Relaxed structures: V2CSn

Superlattices of V2CSn and V2CGe were built with (0001) interfaces. Each has n planes of Sn and then n of Ge, and n was varied. Indices refer to the conventional cell of the ordered crystal (P63/mmc). Each stands free: its atoms and lattice relaxed, so the two kinds of layer share one in-plane lattice. The two pure crystals are given unstrained, in the same structure.

V2CSn (P63/mmc), relaxed in PBEsol:
{"group": "P6_3/mmc", "cell": {"a": 3.078, "c": 12.83}, "sites": [["C", "2a", 0, 0, 0], ["Sn", "2c", "1/3", "2/3", 0.25], ["V", "4f", "1/3", "2/3", 0.5771]]}

V4C2SnGe (P-6m2), 1 + 1 superlattice, relaxed in PBEsol:
{"group": "P-6m2", "cell": {"a": 3.02, "c": 12.475}, "sites": [["C", "2g", 0, 0, 0.2391], ["Ge", "1e", "2/3", "1/3", 0], ["Sn", "1d", "1/3", "2/3", 0.5], ["V", "2h", "1/3", "2/3", 0.155], ["V", "2i", "2/3", "1/3", 0.3209]]}

V4C2SnGe (P-3m1), 2 + 2 superlattice, relaxed in PBEsol:
{"group": "P-3m1", "cell": {"a": 3.021, "c": 24.947}, "sites": [["C", "1a", 0, 0, 0], ["C", "1b", 0, 0, 0.5], ["C", "2c", 0, 0, 0.2388], ["Ge", "2d", "1/3", "2/3", 0.1191], ["Sn", "2d", "1/3", "2/3", 0.6309], ["V", "2d", "1/3", "2/3", 0.2795], ["V", "2d", "1/3", "2/3", 0.459], ["V", "2d", "1/3", "2/3", 0.8032], ["V", "2d", "1/3", "2/3", 0.9581]]}

V2CGe (P63/mmc), relaxed in r2SCAN:
{"group": "P6_3/mmc", "cell": {"a": 3.001, "c": 12.034}, "sites": [["C", "2a", 0, 0, 0], ["Ge", "2c", "1/3", "2/3", 0.25], ["V", "4f", "1/3", "2/3", 0.5886]]}

V2CGe (P63/mmc), relaxed in PBEsol:
{"group": "P6_3/mmc", "cell": {"a": 2.969, "c": 12.084}, "sites": [["C", "2a", 0, 0, 0], ["Ge", "2c", "1/3", "2/3", 0.25], ["V", "4f", "1/3", "2/3", 0.5882]]}
